Relaxed crystal structures

Sn2SiO4 (I41/amd), relaxed in r2SCAN+rVV10:
{"group": "I4_1/amd", "origin": 2, "cell": {"a": 7.209, "c": 9.249}, "sites": [["Sn", "8e", 0, 0.25, 0.1844], ["Si", "4a", 0, 0.75, 0.125], ["O", "16h", 0, 0.0767, 0.7608]]}

Sn2SiO4 (P2/c), relaxed in r2SCAN+rVV10:
{"group": "P2/c", "cell": {"a": 7.983, "b": 4.94, "c": 5.305, "beta": 103.8}, "sites": [["Sn", "4g", 0.3262, 0.2772, 0.4575], ["Si", "2e", 0, 0.802, 0.25], ["O", "2a", 0, 0, 0], ["O", "2f", 0.5, 0.4971, 0.25], ["O", "4g", 0.1745, 0.3765, 0.7857]]}

Sn2SiO4 (C2), relaxed in r2SCAN+rVV10:
{"group": "C2", "cell": {"a": 15.202, "b": 4.89, "c": 5.982, "beta": 93.19}, "sites": [["Sn", "4c", 0.8963, 0.765, 0.6577], ["Sn", "4c", 0.9267, 0.1946, 0.2209], ["Si", "4c", 0.7444, 0.2501, 0.8401], ["O", "4c", 0.7778, 0.5411, 0.9557], ["O", "4c", 0.8205, 0.1183, 0.7009], ["O", "4c", 0.8469, 0.8334, 0.2977], ["O", "2a", 0, -0.0255, 0], ["O", "2b", 0, 0.0092, 0.5]]}

Sn2SiO4 (P2), relaxed in r2SCAN+rVV10:
{"group": "P2", "cell": {"a": 44.432, "b": 4.878, "c": 5.414, "beta": 91.94}, "sites": [["Si", "1a", 0, 0.47, 0], ["Si", "2e", 0.0437, 0.7769, 0.6753], ["Si", "2e", 0.05, 0.2709, 0.3498], ["Si", "2e", 0.0951, 0.9759, 0.0329], ["Si", "2e", 0.1382, 0.3071, 0.7042], ["Si", "2e", 0.1421, 0.7723, 0.3819], ["O", "2e", 0.0265, 0.2789, 0.1153], ["O", "2e", 0.0129, 0.6615, 0.7846], ["O", "2e", 0.0551, 0.5754, 0.46], ["O", "2e", 0.0693, 0.7978, 0.8927], ["O", "2e", 0.0368, 0.0775, 0.5629], ["O", "2e", 0.0813, 0.1429, 0.2612], ["O", "2e", 0.1214, 0.7713, 0.1311], ["O", "2e", 0.1105, 0.1954, 0.8568], ["O", "2e", 0.1447, 0.0866, 0.4822], ["O", "2e", 0.1706, 0.3647, 0.8386], ["O", "2e", 0.1256, 0.5912, 0.5854], ["O", "2e", 0.1747, 0.6444, 0.3232], ["Sn", "2e", 0.1949, 0.7307, 0.9244], ["Sn", "2e", 0.2023, 0.2881, 0.4083], ["Sn", "2e", 0.259, 0.7682, 0.424], ["Sn", "2e", 0.2589, 0.2963, 0.9196], ["Sn", "2e", 0.3191, 0.2945, 0.4522], ["Sn", "2e", 0.3192, 0.7645, 0.9533], ["Sn", "2e", 0.3794, 0.7639, 0.4678], ["Sn", "2e", 0.3795, 0.294, 0.9675], ["Sn", "2e", 0.4397, 0.2941, 0.4792], ["Sn", "2e", 0.4397, 0.7641, 0.9792], ["Sn", "1d", 0.5, 0.7639, 0.5], ["Sn", "1c", 0.5, 0.2939, 0], ["O", "2e", 0.2291, 0.5299, 0.151], ["O", "2e", 0.2292, 0.53, 0.6561], ["O", "2e", 0.2889, 0.5218, 0.189], ["O", "2e", 0.2891, 0.5384, 0.6893], ["O", "2e", 0.3493, 0.5267, 0.2142], ["O", "2e", 0.3493, 0.5309, 0.7142], ["O", "2e", 0.4095, 0.5322, 0.2214], ["O", "2e", 0.4096, 0.5263, 0.7214], ["O", "2e", 0.4698, 0.5313, 0.2377], ["O", "2e", 0.4699, 0.5265, 0.7376]]}

Sn2SiO4 (P42/mbc), relaxed in r2SCAN+rVV10:
{"group": "P4_2/mbc", "cell": {"a": 8.268, "c": 5.505}, "sites": [["Sn", "8h", 0.1371, 0.1599, 0], ["Si", "4d", 0, 0.5, 0.25], ["O", "8g", 0.6529, 0.1529, 0.25], ["O", "8h", 0.0952, 0.6096, 0]]}

Sn2SiO4 (P2), relaxed in r2SCAN+rVV10:
{"group": "P2", "cell": {"a": 44.936, "b": 4.905, "c": 5.316, "beta": 91.94}, "sites": [["Si", "1a", 0, 0.47, 0], ["Si", "2e", 0.046, 0.764, 0.6885], ["Si", "2e", 0.0514, 0.2711, 0.346], ["Si", "2e", 0.0957, 0.9375, 0.0518], ["Si", "2e", 0.1457, 0.2222, 0.8072], ["Si", "2e", 0.146, 0.5966, 0.305], ["O", "2e", 0.0244, 0.2751, 0.1381], ["O", "2e", 0.0144, 0.6632, 0.7894], ["O", "2e", 0.0568, 0.5695, 0.4648], ["O", "2e", 0.0698, 0.75, 0.9239], ["O", "2e", 0.0433, 0.0682, 0.5744], ["O", "2e", 0.0813, 0.1838, 0.2076], ["O", "2e", 0.1162, 0.7719, 0.2543], ["O", "2e", 0.1152, 0.0482, 0.8201], ["O", "2e", 0.1482, 0.3778, 0.0763], ["O", "2e", 0.1435, 0.4369, 0.5723], ["O", "2e", 0.1748, 0.0324, 0.7712], ["O", "2e", 0.1758, 0.7825, 0.2863], ["Sn", "2e", 0.2016, 0.1319, 0.4122], ["Sn", "2e", 0.2018, 0.6878, 0.9105], ["Sn", "2e", 0.2616, 0.6747, 0.4206], ["Sn", "2e", 0.2615, 0.1491, 0.9209], ["Sn", "2e", 0.3211, 0.1487, 0.454], ["Sn", "2e", 0.3211, 0.677, 0.9539], ["Sn", "2e", 0.3807, 0.6768, 0.4662], ["Sn", "2e", 0.3807, 0.1486, 0.9662], ["Sn", "2e", 0.4404, 0.1489, 0.4797], ["Sn", "2e", 0.4404, 0.6771, 0.9796], ["Sn", "1d", 0.5, 0.677, 0.5], ["Sn", "1c", 0.5, 0.1488, 0], ["O", "2e", 0.2321, 0.9079, 0.1486], ["O", "2e", 0.2321, 0.9135, 0.6496], ["O", "2e", 0.2912, 0.9225, 0.191], ["O", "2e", 0.2913, 0.9039, 0.6911], ["O", "2e", 0.3509, 0.9167, 0.2132], ["O", "2e", 0.3509, 0.9081, 0.7133], ["O", "2e", 0.4105, 0.9115, 0.2207], ["O", "2e", 0.4105, 0.9145, 0.7207], ["O", "2e", 0.4702, 0.9112, 0.2389], ["O", "2e", 0.4702, 0.9146, 0.7389]]}

Sn2SiO4 (R-3), relaxed in r2SCAN+rVV10:
{"group": "R-3", "cell": {"a": 13.707, "c": 13.118}, "sites": [["Sn", "18f", 0.0302, 0.1691, 0.1286], ["Sn", "18f", 0.0407, 0.2268, 0.4413], ["Si", "18f", 0.248, 0.2161, 0.282], ["O", "18f", 0.1576, 0.2597, 0.2476], ["O", "18f", 0.3641, 0.3309, 0.2407], ["O", "18f", 0.2615, 0.2108, 0.4029], ["O", "18f", 0.2153, 0.0983, 0.2306]]}

Sn2SiO4 (P2), relaxed in r2SCAN+rVV10:
{"group": "P2", "cell": {"a": 7.313, "b": 8.617, "c": 7.883, "beta": 73.09}, "sites": [["Sn", "2e", 0.2543, 0.15, 0.9873], ["Sn", "2e", 0.305, 0.3285, 0.4527], ["Sn", "2e", -0.0531, 0.9384, 0.2803], ["Sn", "2e", 0.4176, 0.9041, 0.2765], ["Si", "2e", 0.138, 0.593, 0.2079], ["Si", "2e", 0.7058, 0.5626, 0.187], ["O", "1a", 0, -0.0144, 0], ["O", "1c", 0.5, -0.0031, 0], ["O", "2e", 0.1471, 0.1126, 0.249], ["O", "2e", 0.2471, 0.5056, 0.0212], ["O", "2e", 0.9103, 0.5881, 0.2286], ["O", "2e", 0.1861, 0.7807, 0.2096], ["O", "2e", 0.1928, 0.5131, 0.3677], ["O", "2e", 0.5958, 0.7225, 0.202], ["O", "2e", 0.5947, 0.4281, 0.3231]]}

Sn2SiO4 (P2), relaxed in r2SCAN+rVV10:
{"group": "P2", "cell": {"a": 36.274, "b": 4.893, "c": 5.376, "beta": 91.66}, "sites": [["Si", "1a", 0, 0.47, 0], ["Si", "2e", 0.0554, 0.8042, 0.6763], ["Si", "2e", 0.0582, 0.2914, 0.3659], ["Si", "2e", 0.1377, 0.3334, 0.3424], ["Si", "2e", 0.1353, 0.6982, 0.8448], ["O", "2e", 0.0295, 0.2682, 0.1347], ["O", "2e", 0.0218, 0.6717, 0.8196], ["O", "2e", 0.0618, 0.6122, 0.4353], ["O", "2e", 0.0433, 0.1094, 0.5927], ["O", "2e", 0.094, 0.8254, 0.8334], ["O", "2e", 0.0987, 0.1746, 0.3022], ["O", "2e", 0.1397, 0.5571, 0.118], ["O", "2e", 0.1376, 0.4751, 0.6173], ["O", "2e", 0.1727, 0.1349, 0.3098], ["O", "2e", 0.169, 0.9085, 0.8047], ["Sn", "2e", 0.2048, 0.236, 0.9453], ["Sn", "2e", 0.2047, 0.7913, 0.4465], ["Sn", "2e", 0.2788, 0.7743, 0.9465], ["Sn", "2e", 0.2786, 0.2476, 0.446], ["Sn", "2e", 0.3524, 0.2469, 0.9746], ["Sn", "2e", 0.3523, 0.7765, 0.4747], ["Sn", "2e", 0.4262, 0.7759, 0.9887], ["Sn", "2e", 0.4262, 0.2463, 0.4886], ["Sn", "1c", 0.5, 0.2466, 0], ["Sn", "1d", 0.5, 0.7762, 0.5], ["O", "2e", 0.2421, 1.0069, 0.1798], ["O", "2e", 0.2419, 1.0128, 0.6816], ["O", "2e", 0.3154, 1.0035, 0.2118], ["O", "2e", 0.3153, 1.021, 0.7116], ["O", "2e", 0.3893, 1.0091, 0.235], ["O", "2e", 0.3892, 1.0128, 0.7349], ["O", "2e", 0.4631, 1.0124, 0.2435], ["O", "2e", 0.4631, 1.0103, 0.7435]]}

Sn2SiO4 (P-4m2), relaxed in r2SCAN+rVV10:
{"group": "P-4m2", "cell": {"a": 7.376, "c": 18.509}, "sites": [["Si", "4j", 0.2911, 0, 0.0875], ["Si", "4j", 0.2915, 0, 0.9135], ["O", "4j", 0.2978, 0, 0.0005], ["O", "2g", 0, 0.5, 0.1159], ["O", "2g", 0, 0.5, 0.8831], ["O", "8l", 0.1805, 0.1813, 0.1128], ["Sn", "4j", 0.2501, 0, 0.3039], ["Sn", "4k", 0.2506, 0.5, 0.3031], ["Sn", "4j", 0.2507, 0, 0.5681], ["Sn", "4k", 0.2504, 0.5, 0.568], ["O", "2e", 0, 0, 0.3682], ["O", "2f", 0.5, 0.5, 0.3678], ["O", "2g", 0, 0.5, 0.3673], ["O", "2g", 0, 0.5, 0.6318], ["O", "8l", 0.2501, 0.2502, 0.3679]]}

Sn2SiO4 (P-1), relaxed in r2SCAN+rVV10:
{"group": "P-1", "cell": {"a": 6.926, "b": 7.047, "c": 10.698, "alpha": 71.58, "beta": 84.63, "gamma": 61.9}, "sites": [["Sn", "2i", 0.1505, 0.0819, 0.3895], ["Sn", "2i", 0.2236, 0.2258, 0.0473], ["Sn", "2i", 0.2392, 0.0329, 0.7689], ["Sn", "2i", 0.263, 0.5076, 0.4374], ["Si", "2i", 0.2259, 0.705, 0.0884], ["Si", "2i", 0.3427, 0.502, 0.7649], ["O", "2i", 0.067, 0.8171, 0.4636], ["O", "2i", 0.1058, 0.7683, 0.2194], ["O", "2i", 0.1114, 0.6005, 0.0229], ["O", "2i", 0.1362, 0.7532, 0.7383], ["O", "2i", 0.2367, 0.922, 0.98], ["O", "2i", 0.2786, 0.3031, 0.8432], ["O", "2i", 0.454, 0.454, 0.6281], ["O", "2i", 0.4744, 0.5029, 0.1451]]}
